Relaxed structures from a DFT study of the aqueous cleavage of the Si-O bond of Si(OSiH3)2(OH)-OSiH3 (a cluster model of SiO2) by water (helped by acetic acid); 3 further explicit waters

They can include metastable forms and fragments. Learned potentials proposed many of the starting structures.

The reactants' complex (2 C, 22 H, 10 O and 4 Si atoms, singlet), relaxed in B3LYP-D4 in a continuum of water:
38
pbc="F F F"
O 0.917 -0.621 1.598
Si 0.185 -1.502 0.451
O 0.941 -2.929 0.259
Si 0.778 -4.536 -0.068
O -1.333 -1.772 0.941
Si -2.959 -1.648 0.706
O 0.189 -0.716 -0.973
Si 0.289 -0.906 -2.609
O -0.625 1.284 2.905
C -1.912 2.007 -1.647
C -1.233 2.081 -0.313
O -1.922 1.555 0.674
O -0.134 2.618 -0.148
O 1.35 3.105 2.178
O 2.369 2.223 -1.259
O 2.947 0.976 1.079
H 1.723 -0.067 1.381
H -0.34 -4.746 -1.021
H 2.046 -5.012 -0.664
H 0.503 -5.274 1.188
H -3.532 -3.014 0.754
H -3.55 -0.83 1.788
H -3.242 -1.041 -0.615
H 0.985 0.274 -3.17
H 1.05 -2.139 -2.923
H -1.074 -1.001 -3.18
H 0.054 1.998 2.883
H -0.117 0.5 2.596
H -2.413 1.038 -1.774
H -1.192 2.187 -2.454
H -2.687 2.791 -1.681
H -1.411 1.546 1.561
H 2.062 2.456 2.014
H 0.813 3.048 1.358
H 1.425 2.386 -1.044
H 2.357 1.687 -2.066
H 3.849 0.625 1.123
H 2.842 1.368 0.173

The products' complex (2 C, 22 H, 10 O and 4 Si atoms, singlet), relaxed in B3LYP-D4 in a continuum of water:
38
pbc="F F F"
O -1.747 -0.167 -1.189
Si -1.904 -0.138 0.426
O -3.073 -1.19 0.808
Si -3.571 -2.533 1.619
O -2.311 1.324 0.996
Si -2.122 2.96 1.022
O 0.847 -2.449 -0.032
Si 0.075 -3.442 -1.112
O 1.978 -0.655 -3.434
C 2.424 3.274 1.896
C 1.786 2.05 1.312
O 1.999 1.655 0.164
O 0.956 1.439 2.133
O 2.816 -0.908 -0.79
O 0.338 1.181 -2.108
O -0.492 -0.525 1.175
H -0.974 0.337 -1.58
H -4.573 -2.136 2.635
H -4.185 -3.471 0.652
H -2.414 -3.18 2.283
H -0.926 3.348 0.237
H -3.328 3.591 0.437
H -1.963 3.396 2.428
H 0.102 -2.858 -2.476
H 0.717 -4.78 -1.148
H -1.322 -3.58 -0.642
H 1.52 -1.455 -3.736
H 2.541 -0.383 -4.176
H 2.811 3.058 2.902
H 3.225 3.64 1.243
H 1.649 4.051 2
H 0.486 0.655 1.705
H 2.548 -0.048 -0.404
H 2.642 -0.809 -1.753
H 0.898 0.568 -2.633
H 0.869 1.373 -1.309
H 1.648 -1.91 -0.333
H 0.032 -1.28 0.781

An intermediate (2 C, 22 H, 10 O and 4 Si atoms, singlet), relaxed in B3LYP-D4 in a continuum of water:
38
pbc="F F F"
O -0.645 0.857 0.418
Si -0.24 -0.218 -0.78
O 1.34 -0.346 -1.248
Si 2.598 -1.353 -0.916
O -1.421 -0.898 -1.717
Si -1.935 -0.972 -3.277
O -0.187 -1.61 0.292
Si -0.952 -3.061 0.078
O -2.483 2.765 -1.693
C 0.536 -0.635 4.921
C 0.118 -0.631 3.482
O 0.817 -1.451 2.718
O -0.79 0.071 3.035
O -0.292 1.293 -1.99
O 1.743 2.96 -1.723
O 1.185 2.852 0.938
H -0.778 0.477 1.318
H 3.729 -0.928 -1.773
H 3.002 -1.252 0.507
H 2.256 -2.762 -1.228
H -2.783 -2.181 -3.402
H -2.737 0.223 -3.63
H -0.782 -1.082 -4.203
H -0.611 -3.681 -1.225
H -2.425 -2.936 0.192
H -0.468 -3.947 1.166
H -2.722 3.284 -2.478
H -2.375 3.421 -0.986
H 1.596 -0.346 4.991
H 0.447 -1.656 5.325
H -0.081 0.057 5.505
H 0.462 -1.463 1.771
H -1.101 1.874 -1.897
H 0.508 1.901 -1.943
H 2.602 2.544 -1.892
H 1.667 3.015 -0.736
H 0.476 2.18 0.795
H 0.729 3.634 1.285

An intermediate (2 C, 22 H, 10 O and 4 Si atoms, singlet), relaxed in B3LYP-D4 in a continuum of water:
38
pbc="F F F"
O 1.396 -0.619 -1.411
Si 1.095 0.669 -0.443
O 2.296 1.49 0.349
Si 3.098 2.905 0.055
O 0.922 1.807 -1.685
Si 0.978 1.835 -3.318
O 1.204 -0.481 1.125
Si 2.314 -0.253 2.375
O 1.349 -3.202 -0.495
C -2.767 -2.89 1.807
C -1.683 -1.904 1.467
O -0.478 -2.298 1.437
O -2.008 -0.692 1.255
O -4.185 0.443 0.031
O -2.378 1.995 -1.273
O -0.53 0.902 0.074
H 1.441 -1.531 -1.035
H 4.106 3.039 1.133
H 3.784 2.868 -1.258
H 2.171 4.059 0.102
H 2.289 1.359 -3.829
H 0.779 3.239 -3.756
H -0.094 0.996 -3.914
H 2.032 -1.377 3.3
H 2.085 1.022 3.084
H 3.701 -0.367 1.883
H 1.047 -3.802 -1.194
H 0.6 -3.14 0.131
H -2.921 -2.859 2.899
H -2.47 -3.91 1.531
H -3.714 -2.615 1.323
H 0.495 -1.252 1.252
H -3.508 -0.086 0.515
H -4.67 -0.198 -0.511
H -3.127 1.46 -0.896
H -2.36 1.787 -2.22
H -1.09 0.203 0.653
H -1.2 1.396 -0.543
